Relaxed structures: amorphous SiO2/HfO2 with an oxide layer of 75% Ba and 25% Nd

Each slab has the added oxide between SiO2 below and HfO2 above. Learned potentials melted, quenched and relaxed it. DFT then relaxed only its middle, for up to 12 steps.

A slab (Ba6Hf24Nd2O105Si24), relaxed in r2SCAN:
161
Lattice="10.5 0 0 0 10.5 0 0 0 30" pbc="T T F"
O 8.038 7.598 5.409
O 9.515 9.741 5.431
O 1.297 8.131 5.494
O 1.614 5.299 5.612
O 1.598 0.231 5.659
O 8.597 4.931 5.794
O 2.584 2.646 5.908
O 6.602 9.758 5.888
Si 8.099 9.102 6.039
Si 0.568 9.525 5.992
Si 1.216 6.733 6.335
O 4.185 0.449 6.37
O 0.085 3.268 6.406
Si 1.607 3.85 6.416
Si 8.619 6.443 6.373
Si 2.69 1.112 6.491
O 10.165 6.702 6.774
Si 9.147 3.828 6.87
O 7.977 2.748 7.036
Si 5.559 10.349 7.027
O 0.426 9.484 7.618
O 7.773 6.522 7.745
O 2.138 6.81 7.67
O 8.351 9.051 7.65
O 6.371 1.012 7.775
O 2.039 4.202 7.935
O 2.243 1.185 8.061
O 9.152 0.88 8.236
Si 7.746 1.691 8.231
O 5.19 9.317 8.259
O 9.245 4.48 8.378
Si 9.56 9.828 8.406
Si 2.451 5.575 8.683
Si 8.066 5.465 8.926
O 4.051 5.562 8.928
O 6.657 4.666 9.005
Si 1.978 0.551 9.543
Si 4.621 9.729 9.716
O 3.013 9.787 9.7
O 0.455 0.193 9.813
O 7.416 2.144 9.759
Si 5.239 4.837 9.81
O 9.027 9.104 9.912
O 1.596 5.506 10.038
O 5.225 0.638 10.226
O 8.581 6.324 10.226
O 5.034 3.311 10.33
O 2.505 1.626 10.677
Si 5.991 2.003 10.668
O 5.112 8.528 10.681
O 0.374 7.661 10.847
Si 9.235 7.762 10.816
O 5.346 5.892 11.067
Si 1.478 6.582 11.219
O 2.941 7.201 11.395
Ba 9.282 1.131 11.523
Si 4.554 7.267 11.487
O 6.55 1.862 12.139
O 1.034 3.209 12.072
Si 2.16 1.974 12.211
O 8.758 7.84 12.36
O 0.974 5.848 12.591
O 3.454 2.74 12.946
O 4.854 7.554 13.031
O 1.5 0.816 13.069
Si 0.833 4.351 13.181
O 9.805 4.213 13.704
Nd 8.098 6.088 13.804
O 4.279 5.147 13.914
O 9.022 1.551 14.132
Si 3.467 3.775 14.25
Ba 5.542 1.172 14.383
O 1.854 4.165 14.431
Si 4.681 6.665 14.381
O 7.532 3.888 14.524
Ba 0.29 9.488 14.487
Si 8.951 3.054 14.63
O 6.209 6.781 14.922
O 3.626 7.297 15.38
O 3.982 2.985 15.509
O 8.493 6.061 16.044
O 7.931 9.046 16.02
O 3.649 10.426 16.117
O 9.448 3.24 16.182
O 6.86 2.293 16.545
O 1.296 8.414 16.546
O 0.012 0.124 16.691
Ba 1.595 2.057 16.674
Hf 7.543 4.158 16.73
Hf 7.063 7.445 16.747
Hf 3.346 8.659 16.818
Nd 8.354 0.533 17.077
O 6.098 5.495 17.235
O 5.388 8.461 17.501
Ba 4.825 1.952 17.995
Ba 0.806 5.758 18.159
Hf 0.604 9.378 18.274
O 2.086 0.168 18.638
O 2.108 3.617 18.603
O 2.562 7.844 18.606
O 7.698 4.1 18.732
O 7.473 7.316 18.811
O 6.805 0.23 18.947
O 9.399 10.232 19.015
Hf 6.059 5.5 19.296
O 10.23 7.801 19.312
O 4.674 4.253 19.544
Hf 5.969 8.915 19.465
O 9.509 2.112 20.035
O 5.016 7.073 19.985
O 4.067 1.888 20.27
O 9.725 5.393 20.309
O 4.304 9.502 20.268
Hf 2.924 3.657 20.378
Hf 2.777 0.445 20.539
Hf 8.251 0.575 20.462
Hf 8.588 3.723 20.55
Hf 8.784 7.137 20.469
Hf 3.102 7.544 20.494
O 2.259 5.689 20.802
O 7.431 9.028 20.938
O 7.167 2.199 21.033
O 7.23 5.592 20.972
O 1.823 9.081 21.028
O 1.702 2.106 21.069
O 3.138 0.365 22.638
O 8.388 0.365 22.642
O 3.135 3.865 22.64
O 8.387 3.865 22.644
O 3.138 7.365 22.637
O 8.389 7.364 22.643
O 0.609 0.365 22.831
O 5.86 0.365 22.835
O 0.608 3.866 22.835
O 5.858 3.863 22.834
O 0.609 7.366 22.834
O 5.862 7.364 22.834
Hf 1.724 2.116 23.122
Hf 6.975 2.115 23.127
Hf 1.723 5.617 23.121
Hf 6.974 5.613 23.125
Hf 1.725 9.115 23.119
Hf 6.976 9.115 23.124
Hf 4.388 0.363 24.224
Hf 9.641 0.364 24.226
Hf 4.387 3.863 24.225
Hf 9.638 3.864 24.228
Hf 4.388 7.364 24.221
Hf 9.639 7.365 24.227
O 0.286 2.113 24.648
O 3.092 2.117 24.596
O 8.344 2.117 24.602
O 0.285 5.615 24.649
O 3.091 5.62 24.595
O 5.533 5.613 24.647
O 8.342 5.616 24.601
O 0.286 9.115 24.647
O 3.093 9.118 24.594
O 5.535 9.113 24.647
O 8.344 9.117 24.6
O 5.535 2.114 24.651

A slab (Ba6Hf24Nd2O105Si24), relaxed in r2SCAN:
161
Lattice="10.5 0 0 0 10.5 0 0 0 30" pbc="T T F"
O 6.117 7.909 5.431
O 3.55 8.438 5.37
O 8.722 7.001 5.602
O 0.806 8.001 5.564
O 2.307 5.9 5.811
O 5.354 0.035 6.029
Si 2.321 7.546 5.992
O 6.654 5.325 6.072
Si 4.986 8.916 6.056
Si 7.18 6.887 6.162
O 6.625 2.439 6.433
Si 10.06 7.42 6.468
O 7.717 10.283 6.897
Si 6.469 0.862 6.954
O 0.992 3.598 7.005
Si 6.401 3.985 7.014
Si 1.484 5.181 7.059
O 0.138 6.085 7.229
O 9.618 8.591 7.52
O 4.889 4.062 7.584
O 7.299 7.582 7.647
O 2.421 7.739 7.606
O 4.834 8.659 7.662
Si 8.091 9.01 7.885
O 7.447 4.266 8.214
Si 1.266 2.675 8.339
O 2.571 5.163 8.285
O 2.777 10.134 8.449
O 0.709 1.144 8.452
O 2.889 2.609 8.53
Si 3.432 8.661 8.457
O 6.251 1.048 8.578
Si 3.678 4.028 8.651
Si 1.5 0.043 9.343
O 7.951 9.719 9.349
O 0.739 3.592 9.614
O 8.256 2.187 9.742
O 0.567 9.258 9.692
Si 7.33 0.773 9.811
Si 7.593 3.712 9.782
O 3.572 8 9.932
O 4.136 4.343 10.151
O 8.297 5.032 10.482
O 1.926 5.902 10.542
O 2.162 0.624 10.671
O 6.315 3.412 10.761
Si 1.298 4.43 10.928
O 9.565 7.401 11.035
Si 2.761 7.146 11.125
Si 0.151 8.65 11.148
O 6.795 0.445 11.249
Ba 6.152 8.335 11.236
Si 4.765 3.495 11.391
O 4.232 1.976 11.589
Si 9.213 5.855 11.559
O 10.467 4.881 11.798
O 1.531 8.056 11.796
O 2.195 3.607 11.915
Si 3.104 0.873 11.954
O 10.265 9.924 12.052
O 3.755 7.015 12.335
O 3.976 10.03 12.384
O 4.965 4.167 12.826
O 8.443 6.04 12.981
O 1.954 1.019 13.107
Si 0.516 0.166 13.366
Ba 7.219 2.178 13.472
O 6.225 9.066 13.571
Si 4.831 9.92 13.815
O 9.981 1.267 13.902
Ba 1.225 3.531 14.219
Nd 2.179 7.475 14.227
O 5.103 0.861 14.39
Si 4.681 4.777 14.374
O 0.192 6.229 14.415
O 0.866 9.458 14.363
Si 9.121 5.893 14.51
O 5.728 6.024 14.481
O 3.153 5.298 14.598
O 4.118 8.815 14.837
O 8.933 4.342 15.013
Hf 5.939 7.817 15.309
O 5.106 3.64 15.44
O 8.339 6.964 15.536
O 7.858 1.901 15.984
Ba 9.285 10.218 16.003
O 6.629 9.32 16.494
Hf 9.01 3.219 16.807
Ba 5.518 1.289 16.888
O 5.311 7.219 17.078
O 0.393 8.21 17.101
O 10.456 1.921 17.259
Hf 9.295 7.115 17.427
O 10.05 5.168 17.463
Ba 5.598 4.824 17.734
O 7.771 3.414 18.346
O 8.459 8.924 18.275
Hf 6.426 8.408 18.359
O 7.556 6.572 18.558
O 2.233 10.309 18.567
O 2.173 6.67 18.754
O 1.698 3.342 18.883
Hf 1.165 8.613 18.96
Hf 0.842 1.333 19.081
Hf 0.772 5.166 19.156
O 6.361 10.274 19.16
O 4.383 2.053 19.366
O 10.161 7.068 19.426
O 10.344 9.986 19.615
O 4.77 8.095 19.704
O 9.583 1.764 19.923
O 4.329 4.96 19.917
Hf 8.281 10.264 20.117
Nd 4.034 10.372 20.207
Hf 8.23 3.184 20.313
Hf 3.22 3.294 20.3
O 9.665 4.72 20.277
Hf 3.455 6.718 20.337
Hf 8.436 6.475 20.402
O 2.06 1.525 20.784
O 7.184 4.951 20.841
O 2.175 8.41 20.768
O 7.594 8.405 20.765
O 7.25 1.465 20.863
O 1.952 5.071 20.865
O 3.256 3.222 22.46
O 8.505 3.219 22.459
O 3.257 6.711 22.459
O 8.505 6.716 22.458
O 3.259 10.212 22.454
O 8.511 10.214 22.458
O 0.726 3.215 22.649
O 0.727 6.714 22.65
O 5.982 10.213 22.647
O 5.976 3.216 22.653
O 5.978 6.714 22.655
O 0.731 10.215 22.657
Hf 1.843 1.466 22.939
Hf 7.094 1.466 22.935
Hf 1.846 4.965 22.941
Hf 7.095 4.965 22.941
Hf 1.846 8.463 22.937
Hf 7.098 8.464 22.94
Hf 4.508 3.215 24.045
Hf 9.757 3.215 24.043
Hf 4.508 6.713 24.046
Hf 9.759 6.714 24.044
Hf 4.511 10.212 24.038
Hf 9.758 10.213 24.046
O 3.211 1.467 24.41
O 8.459 1.468 24.411
O 3.212 4.972 24.419
O 8.463 4.972 24.416
O 3.215 8.465 24.409
O 8.465 8.466 24.416
O 0.402 1.466 24.468
O 5.653 1.462 24.46
O 0.406 4.962 24.467
O 5.657 4.961 24.47
O 0.408 8.462 24.466
O 5.658 8.466 24.467

A slab (Ba6Hf24Nd2O105Si24), relaxed in r2SCAN:
161
Lattice="10.5 0 0 0 10.5 0 0 0 29" pbc="T T F"
O 10.174 3.996 5.068
O 0.719 6.55 5.136
O 10.313 9.225 5.228
O 7.575 3.194 5.37
O 2.319 4.42 5.446
O 6.128 1.006 5.545
O 9.475 1.37 5.459
O 4.923 3.544 5.72
Si 0.816 5 5.7
Si 9.132 2.937 5.776
Si 0.765 8.012 5.839
O 2.261 8.677 5.899
Si 6.217 2.586 6.047
O 4.152 6.164 5.988
Si 10.264 0.127 6.112
O 5.412 8.695 6.122
Si 3.755 4.588 6.219
O 3.888 0.28 6.299
O 1.303 0.606 6.329
Si 5.433 10.312 6.44
Si 2.505 10.096 6.701
Si 4.936 7.294 6.865
O 0.504 5.069 7.298
O 6.242 6.45 7.312
O 9.269 3.171 7.38
O 0.287 7.834 7.383
O 9.679 10.195 7.575
O 6.409 2.52 7.672
O 8.171 8.088 7.733
O 3.454 4.271 7.783
O 6.099 10.469 7.923
Si 9.619 8.668 8.133
Si 9.75 4.507 8.165
O 4.032 7.667 8.169
O 8.523 5.543 8.291
Si 7.463 6.754 8.305
O 2.544 9.824 8.293
Si 6.594 1.3 8.733
Si 3.266 8.635 9.182
Si 2.951 4.18 9.288
O 2.06 2.84 9.475
O 10.12 3.81 9.591
O 2.151 5.503 9.626
O 7.761 0.721 9.688
O 6.801 7.168 9.721
O 9.957 8.996 9.683
O 0.168 1.103 9.891
O 5.657 1.998 9.953
Si 0.623 2.632 10.224
O 2.192 7.991 10.155
O 4.573 8.979 10.152
O 4.217 4.153 10.272
O 10.436 6.534 10.574
Si 1.492 6.576 10.633
Si 5.867 8.062 10.688
Si 10.32 10.226 10.675
Si 5.196 3.144 11.042
Si 7.576 0.197 11.257
O 6.709 9.29 11.342
O 6.28 4.268 11.739
O 5.253 6.975 11.732
O 9.078 10.385 11.698
O 0.663 2.917 11.783
O 0.99 9.929 11.764
Ba 9.379 4.92 12.118
O 2.076 6.204 12.158
O 6.941 1.225 12.275
O 4.502 2.448 12.321
Si 6.079 5.782 12.563
Ba 4.205 10.269 12.59
O 7.482 6.382 12.933
Si 1.067 9.827 13.395
Ba 2.292 3.044 13.639
Si 1.575 6.825 13.585
O 1.958 8.438 13.584
O 2.067 0.456 13.924
O 5.235 5.374 13.898
O 0.05 6.56 13.868
Nd 6.403 2.565 13.964
O 10.283 9.612 14.382
O 8.103 3.933 14.601
O 5.249 0.694 14.775
O 2.501 6.287 14.839
O 0.418 3.924 15.212
O 4.547 8.3 15.285
O 7.948 1.365 15.449
Ba 8.522 6.576 15.398
Hf 4.477 6.163 15.606
Hf 9.335 2.94 15.838
O 7.565 9.105 15.939
Hf 5.704 9.726 15.935
Hf 9.186 10.397 15.879
O 3.907 4.324 16.097
O 10.482 1.311 16.197
Ba 2.051 8.821 16.294
Nd 1.676 4.905 16.733
O 6.001 6.409 16.942
O 0.271 6.76 17.207
O 3.31 6.737 17.51
O 8.941 3.618 17.632
O 4.801 10.425 17.565
Ba 4.983 2.846 17.902
O 9.508 9.942 17.964
O 2.331 2.977 18.164
O 8.364 6.722 18.246
O 2.181 10.362 18.63
Hf 6.584 6.687 18.756
O 7.295 1.503 19.138
Hf 10.168 6.672 19.062
O 6.651 8.792 19.121
O 1.346 5.367 19.21
O 6.664 4.661 19.266
Hf 4.009 10.145 19.313
Hf 8.16 3.41 19.413
Hf 2.924 6.742 19.429
Hf 7.982 10.162 19.449
O 1.338 8.005 19.451
Hf 0.441 9.973 19.452
Hf 2.082 3.663 19.853
O 3.766 4.812 19.922
O 9.855 1.104 20.039
O 4.285 1.405 20.045
O 9.542 4.806 20.038
O 4.227 8.202 19.975
O 9.489 8.535 20.037
O 2.966 3.087 21.626
O 8.216 3.09 21.631
O 2.957 6.573 21.629
O 8.207 6.574 21.631
O 2.964 10.077 21.628
O 8.216 10.077 21.629
O 0.24 3.079 21.821
O 5.491 3.082 21.824
O 0.233 6.576 21.825
O 5.483 6.582 21.83
O 0.24 10.074 21.817
O 5.486 10.078 21.825
Hf 4.375 1.332 22.113
Hf 9.627 1.326 22.111
Hf 4.37 4.83 22.116
Hf 9.617 4.826 22.117
Hf 4.37 8.329 22.116
Hf 9.621 8.325 22.113
Hf 1.707 3.078 23.209
Hf 6.958 3.082 23.213
Hf 1.702 6.574 23.213
Hf 6.953 6.579 23.217
Hf 1.706 10.074 23.209
Hf 6.956 10.079 23.211
O 0.559 1.324 23.636
O 2.998 1.33 23.577
O 5.809 1.33 23.639
O 8.249 1.331 23.578
O 0.552 4.825 23.643
O 2.994 4.828 23.587
O 5.802 4.83 23.645
O 8.243 4.83 23.592
O 0.555 8.327 23.641
O 2.994 8.327 23.584
O 5.805 8.334 23.646
O 8.246 8.327 23.582

A slab (Ba6Hf24Nd2O105Si24), relaxed in r2SCAN:
161
Lattice="10.5 0 0 0 10.5 0 0 0 30" pbc="T T F"
O 3.506 0.895 5.405
O 6.03 0.002 5.532
O 8.492 1.073 5.633
O 0.724 1.404 5.556
O 3.828 8.836 5.844
Si 4.524 10.298 6.068
Si 2.151 1.126 6.288
Si 9.848 1.529 6.413
O 1.508 7.546 6.406
Si 7.138 0.727 6.478
O 4.62 3.964 6.517
O 7.426 4.479 6.462
O 1.972 4.996 6.614
O 9.909 5.659 6.696
O 9.697 3.078 6.819
Si 2.565 8.672 6.888
O 6.497 2.115 7.049
O 1.912 10.171 7.01
Si 6.124 3.7 7.12
Si 0.924 6.165 7.08
O 2.488 2.455 7.184
Si 3.104 3.962 7.185
Si 8.919 4.444 7.167
O 4.598 0.019 7.706
O 9.974 0.565 7.726
O 7.571 10.186 7.662
O 3.237 8.404 8.363
Si 8.942 10.105 8.544
O 3.309 4.565 8.65
O 0.801 6.593 8.649
O 6.092 4.233 8.664
O 8.658 4.427 8.786
O 9.435 8.549 8.778
Si 4.135 9.627 8.991
Si 0.065 7.697 9.604
O 5.51 9.085 9.63
Si 7.371 4.053 9.69
O 7.517 2.377 9.918
O 8.792 0.207 10.041
O 10.149 2.605 10.043
O 1.241 8.688 10.119
Si 2.914 4.431 10.23
O 3.326 10.308 10.231
O 2.438 2.813 10.265
Si 8.872 1.736 10.561
O 1.014 0.706 10.811
Si 1.034 2.319 10.844
O 1.83 5.378 10.802
O 9.834 7.232 10.976
O 7.225 7.559 10.997
Si 1.88 9.882 10.955
Ba 5.226 1.724 11.134
Si 5.937 8.525 11.086
O 4.261 4.334 11.189
O 7.262 4.571 11.152
O 4.695 7.802 11.825
Si 8.534 7.414 11.988
O 6.311 9.878 11.961
O 8.901 1.814 12.201
O 0.84 2.783 12.387
O 1.992 9.523 12.508
Si 4.474 4.451 12.837
O 8.499 8.821 12.852
O 8.663 6.21 13.018
Ba 1.321 6.458 12.966
O 5.413 3.164 13.202
O 5.456 5.737 13.188
Si 10.177 2.053 13.292
Nd 7.601 4.282 13.449
Si 4.912 7.293 13.409
Si 7.102 9.49 13.421
O 3.14 4.481 13.691
O 0.322 0.696 13.85
O 6.157 8.223 13.945
Si 1.413 9.949 14.031
O 3.574 7.412 14.229
O 7.09 0.174 14.432
O 9.578 3.081 14.356
O 0.538 8.69 14.518
O 2.657 10.389 14.91
Ba 3.381 2.232 15.207
O 0.291 5.968 15.339
O 7.961 4.37 15.804
O 5.519 6.402 16.053
Hf 10.022 4.408 16.172
Hf 10.353 7.848 16.221
O 1.146 3.258 16.271
Ba 3.09 5.612 16.267
Ba 4.721 9.022 16.438
Ba 7.978 1.05 16.766
O 8.901 9.114 16.756
O 5.18 1.982 16.946
Hf 7.018 5.749 16.992
O 1.669 7.638 16.969
O 8.875 6.63 17.099
O 10.194 4.454 18.228
O 6.639 4.362 18.388
O 3.163 9.555 18.439
O 6.791 9.611 18.361
O 3.362 3.736 18.522
O 9.985 1.014 18.577
Nd 1.156 2.63 18.553
Hf 8.324 8.257 18.583
Hf 5.345 2.78 18.69
O 6.727 6.899 18.705
O 3.554 6.587 18.805
O 10.454 8.619 18.773
Hf 2.004 7.935 18.905
O 7.056 1.77 19.178
O 4.722 1.363 19.981
Hf 3.157 5.087 20.034
Hf 10.456 10.299 20.003
Hf 6.577 0.092 20.079
O 1.62 1.07 20.129
Hf 10.202 5.298 20.118
Hf 7 5.406 20.134
O 1.383 6.387 20.067
O 8.759 6.666 20.053
Hf 3.315 10.499 20.182
O 8.469 9.554 20.423
O 1.43 3.943 20.543
O 5.096 4.373 20.527
O 8.501 4.142 20.612
O 1.669 9.111 20.63
O 5.012 9.338 20.663
O 3.267 5.244 22.239
O 6.771 5.242 22.235
O 10.281 5.243 22.239
O 3.275 10.492 22.246
O 6.779 10.493 22.248
O 10.28 10.494 22.242
O 3.278 2.716 22.439
O 6.783 2.717 22.436
O 10.281 2.716 22.441
O 3.274 7.967 22.44
O 6.776 7.967 22.431
O 10.275 7.968 22.434
Hf 1.529 3.834 22.727
Hf 5.028 3.833 22.721
Hf 8.532 3.831 22.723
Hf 1.524 9.085 22.727
Hf 5.026 9.084 22.73
Hf 8.527 9.085 22.726
Hf 3.28 1.247 23.83
Hf 6.781 1.25 23.83
Hf 10.281 1.245 23.83
Hf 3.272 6.495 23.824
Hf 6.773 6.497 23.819
Hf 10.274 6.498 23.824
O 5.032 2.397 24.25
O 1.525 5.205 24.201
O 5.022 5.204 24.189
O 8.525 5.206 24.19
O 1.527 10.453 24.202
O 5.029 10.454 24.203
O 8.534 10.454 24.2
O 1.531 2.396 24.257
O 8.53 2.397 24.257
O 1.521 7.647 24.254
O 5.026 7.644 24.252
O 8.522 7.646 24.251

A slab (Ba6Hf24Nd2O105Si24), relaxed in r2SCAN:
161
Lattice="10.5 0 0 0 10.5 0 0 0 29" pbc="T T F"
O 4.682 3.587 5.074
O 3.889 1.062 5.158
O 7.399 4.626 5.186
O 5.248 6.187 5.151
O 4.439 8.883 5.248
O 2.062 2.992 5.511
O 0.279 1.008 5.59
Si 5.783 4.693 5.569
Si 3.622 2.554 5.797
O 9.86 3.636 5.762
O 8.658 9.953 5.847
O 9.553 6.292 5.92
Si 5.192 7.603 5.946
Si 4.602 10.347 5.955
O 6.201 0.14 6.123
Si 0.587 2.57 6.083
Si 8.778 4.847 6.086
O 6.732 8.081 6.223
O 0.325 8.695 6.357
Si 10.162 10.208 6.388
Si 7.301 9.563 6.625
Si 10.303 7.266 7.011
O 5.727 4.439 7.162
O 4.367 7.405 7.316
O 3.867 2.398 7.417
O 4.069 10.345 7.5
O 8.222 4.952 7.633
O 1.017 6.368 7.627
O 0.714 2.523 7.698
O 10.142 0.188 7.942
O 7.586 9.566 8.228
Si 6.739 4.906 8.319
O 9.318 7.638 8.256
Si 4.22 1.172 8.443
Si 10.347 1.604 8.709
Si 4.479 6.776 8.79
O 6.02 6.203 8.867
O 3.27 5.733 8.973
O 5.659 1.528 9.079
Si 1.605 5.769 9.08
Si 8.462 8.645 9.209
O 8.976 2.094 9.392
O 0.79 4.504 9.507
O 6.825 3.866 9.55
O 3.231 1.277 9.684
O 0.721 1.258 10.042
O 4.652 7.894 9.969
O 7.412 7.886 10.16
O 9.516 9.296 10.247
Si 6.035 2.595 10.255
O 1.409 6.833 10.353
Ba 9.162 5.471 10.557
Si 2.113 1.208 10.824
Si 8.716 2.041 11.021
Si 5.968 7.801 10.961
O 7.11 1.798 11.166
O 4.914 3.135 11.254
O 2.468 10.287 11.536
O 6.026 6.413 11.738
O 9.127 3.343 11.807
Si 9.521 9.679 11.821
O 9.287 0.775 11.899
O 2.132 2.361 11.992
Si 1.449 6.507 11.966
O 5.885 9.08 11.984
O 2.228 5.046 12.34
O 10.481 6.38 12.54
O 2.373 7.723 12.594
O 8.423 8.832 12.635
O 0.344 9.337 12.642
Nd 4.816 4.841 12.714
Si 1.964 9.315 12.768
Si 1.923 3.556 13.107
Si 6.946 9.174 13.265
Ba 4.522 1.015 13.564
O 6.916 0.131 13.898
Ba 8.403 2.327 14.149
O 3.24 3.573 14.116
O 2.45 9.982 14.11
O 0.8 3.337 14.226
O 6.118 3.838 14.24
O 6.674 7.97 14.288
Ba 9.337 6.822 14.842
O 4.671 10.351 15.907
Hf 2.227 3.882 16.076
O 8.188 4.402 16.104
Hf 6.102 4.034 16.188
O 0.602 5.112 16.233
O 4.962 5.877 16.349
Nd 5.817 8.301 16.308
Ba 1.103 10.498 16.286
O 0.785 7.891 16.367
O 9.305 1.886 16.531
O 6.602 2.065 16.663
O 4.103 2.945 16.673
O 7.837 7.392 16.88
O 1.178 2.75 17.245
Hf 9.726 3.78 17.225
Hf 4.854 1.099 17.372
Hf 1.145 6.668 17.743
O 2.657 5.114 17.778
Hf 8.081 1.143 17.936
O 6.449 10.207 17.969
O 9.546 10.235 18.005
O 6.393 4.892 18.143
O 3.058 0.253 18.235
O 9.846 5.643 18.352
Hf 4.462 5.995 18.359
O 3.171 7.615 18.445
Hf 7.945 6.409 18.582
O 8.362 2.933 18.792
O 5.866 7.486 18.782
O 5.399 2.155 19.194
O 0.821 8.034 19.285
Ba 2.727 2.687 19.535
Hf 2.735 9.299 19.583
O 8.272 8.024 19.712
Hf 6.474 9.189 19.749
Hf 9.859 9.345 19.719
Hf 6.516 3.707 19.791
O 4.68 4.923 20.089
O 8.029 0.06 20.164
O 4.594 9.892 20.223
O 1.11 10.449 20.226
O 7.834 5.216 20.286
O 2.821 3.886 21.864
O 6.319 3.885 21.863
O 9.815 3.887 21.866
O 2.83 9.136 21.86
O 6.332 9.135 21.865
O 9.826 9.137 21.861
O 2.823 1.165 22.054
O 6.324 1.164 22.061
O 9.823 1.168 22.058
O 2.824 6.414 22.058
O 6.326 6.415 22.06
O 9.825 6.415 22.059
Hf 1.073 0.052 22.34
Hf 4.573 0.051 22.344
Hf 8.074 0.051 22.347
Hf 1.073 5.301 22.347
Hf 4.574 5.301 22.345
Hf 8.073 5.3 22.348
Hf 2.821 2.636 23.447
Hf 6.32 2.639 23.449
Hf 2.827 7.889 23.446
Hf 9.827 7.888 23.448
Hf 9.82 2.637 23.451
Hf 6.328 7.888 23.45
O 1.066 3.933 23.82
O 4.569 3.936 23.821
O 8.064 3.933 23.824
O 1.076 9.184 23.813
O 4.578 9.187 23.821
O 8.079 9.184 23.823
O 1.073 1.49 23.871
O 4.568 1.493 23.87
O 8.072 1.49 23.875
O 1.077 6.742 23.874
O 4.576 6.745 23.87
O 8.078 6.741 23.875

A slab (Ba6Hf24Nd2O105Si24), relaxed in r2SCAN:
161
Lattice="10.5 0 0 0 10.5 0 0 0 30" pbc="T T F"
O 6.951 3.549 5.4
O 6.337 0.711 5.469
O 8.089 6.135 5.725
O 4.456 2.57 5.77
O 9.718 8.455 5.782
Si 6.037 2.273 5.911
O 1.895 8.942 5.934
O 7.079 8.586 5.952
O 0.237 0.528 6.077
Si 8.378 7.651 6.317
O 2.039 2.406 6.407
Si 7.242 4.876 6.372
Si 0.393 9.435 6.375
O 4.548 9.423 6.441
Si 6.135 9.835 6.391
O 3.613 6.975 6.461
O 5.799 5.492 6.766
Si 3.227 8.515 6.789
O 9.952 2.892 6.898
Si 0.662 1.818 6.983
Si 3.451 2.865 7.026
O 3.433 4.455 7.308
Si 4.321 5.8 7.332
O 6.229 2.314 7.509
O 8.01 4.345 7.716
O 8.595 7.397 7.905
O 6.647 10.227 7.888
O 0.296 9.447 7.989
Si 8.977 3.139 8.18
O 3.767 2.085 8.443
O 2.76 8.645 8.363
Si 6.831 1.205 8.509
O 0.946 1.65 8.593
O 8.358 1.677 8.611
O 4.397 6.359 8.828
Si 1.286 8.733 9.05
O 0.512 7.299 9.227
Si 9.358 7.504 9.331
Si 2.362 1.996 9.412
O 9.808 3.698 9.44
O 6.249 1.354 10.002
O 2.216 3.501 9.997
O 8.919 6.14 10.168
O 9.037 8.778 10.22
Si 4.473 5.998 10.403
O 1.513 9.392 10.482
Si 9.554 4.739 10.641
O 2.814 1.061 10.665
O 5.138 4.57 10.657
O 2.93 5.875 11.018
O 5.204 7.293 11.01
Si 2.016 4.562 11.225
Ba 8.334 0.543 11.418
Nd 4.854 2.557 11.447
O 0.47 5.031 11.391
Si 2.449 10.144 11.61
O 8.56 3.992 11.664
O 3.934 9.449 11.824
O 6.665 9.331 12.046
Si 5.29 8.532 12.062
O 2.464 3.677 12.514
Ba 9.023 7.651 12.555
O 6.507 2.911 12.81
O 1.639 10.381 12.914
Si 7.554 4.116 12.979
O 7.017 5.687 12.988
O 5.244 7.714 13.514
Si 1.986 3.348 14.102
Si 6.238 6.554 14.194
O 0.559 2.602 14.329
O 8.417 3.873 14.309
O 3.303 2.607 14.613
O 9.649 8.77 14.675
O 1.637 4.747 14.842
O 7.435 7.426 14.889
O 9.771 6.237 14.986
Ba 2.978 6.899 14.965
O 5.318 5.637 15.066
Hf 10.108 4.283 15.308
Si 9.004 7.582 15.541
O 5.41 1.564 15.643
Ba 0.419 0.246 15.905
Si 3.935 2.047 16.052
Ba 6.151 9.696 16.41
Ba 6.649 3.628 16.478
O 3.005 0.869 16.624
O 8.507 0.583 16.739
O 3.866 8.032 16.88
O 9.434 3.899 17.043
O 4.051 3.337 17.1
O 8.901 7.779 17.091
Hf 8.358 0.618 18.643
O 2.093 5.787 18.556
O 1.919 9.148 18.614
O 5.964 0.679 18.7
O 7.482 2.611 18.706
O 7.441 5.642 18.737
Hf 3.286 7.549 18.664
O 7.341 9.163 18.73
Nd 3.465 0.435 18.906
O 2.303 2.489 18.873
Hf 3.388 4.219 18.887
O 9.916 5.879 18.858
Hf 8.916 4.06 19.109
Hf 8.695 7.601 19.118
O 9.924 1.975 19.175
O 4.592 6.036 19.172
O 9.755 9.627 19.198
O 4.499 8.824 19.565
O 5.022 3.744 19.976
Hf 6.197 2.154 20.316
Hf 0.972 2.436 20.333
Hf 6.209 5.618 20.275
Hf 0.833 5.875 20.291
Hf 0.839 9.182 20.316
Hf 6.117 9.582 20.325
O 10.274 4.099 20.598
O 10.103 7.555 20.635
O 1.796 0.53 20.709
O 2.295 4.201 20.735
O 2.185 7.524 20.703
O 7.198 7.497 20.692
O 7.603 0.606 20.796
O 4.846 0.71 20.837
O 7.497 4.046 20.813
O 1.046 2.322 22.436
O 6.294 2.322 22.443
O 1.046 5.823 22.438
O 6.295 5.822 22.444
O 1.046 9.321 22.438
O 6.296 9.321 22.443
O 3.573 2.317 22.638
O 8.821 2.317 22.639
O 3.573 5.817 22.637
O 8.822 5.818 22.638
O 3.574 9.317 22.635
O 8.823 9.316 22.639
Hf 2.461 0.567 22.922
Hf 7.71 0.566 22.927
Hf 2.46 4.067 22.921
Hf 7.709 4.067 22.927
Hf 2.46 7.567 22.921
Hf 7.709 7.567 22.927
Hf 5.046 2.316 24.028
Hf 10.298 2.317 24.022
Hf 5.045 5.816 24.027
Hf 10.297 5.817 24.023
Hf 5.045 9.316 24.026
Hf 10.298 9.315 24.025
O 1.093 0.571 24.395
O 3.901 0.567 24.449
O 6.341 0.569 24.399
O 1.093 4.068 24.393
O 3.9 4.068 24.449
O 6.341 4.069 24.401
O 9.152 4.067 24.449
O 1.093 7.57 24.395
O 3.9 7.567 24.448
O 6.341 7.57 24.401
O 9.153 0.567 24.45
O 9.152 7.566 24.451
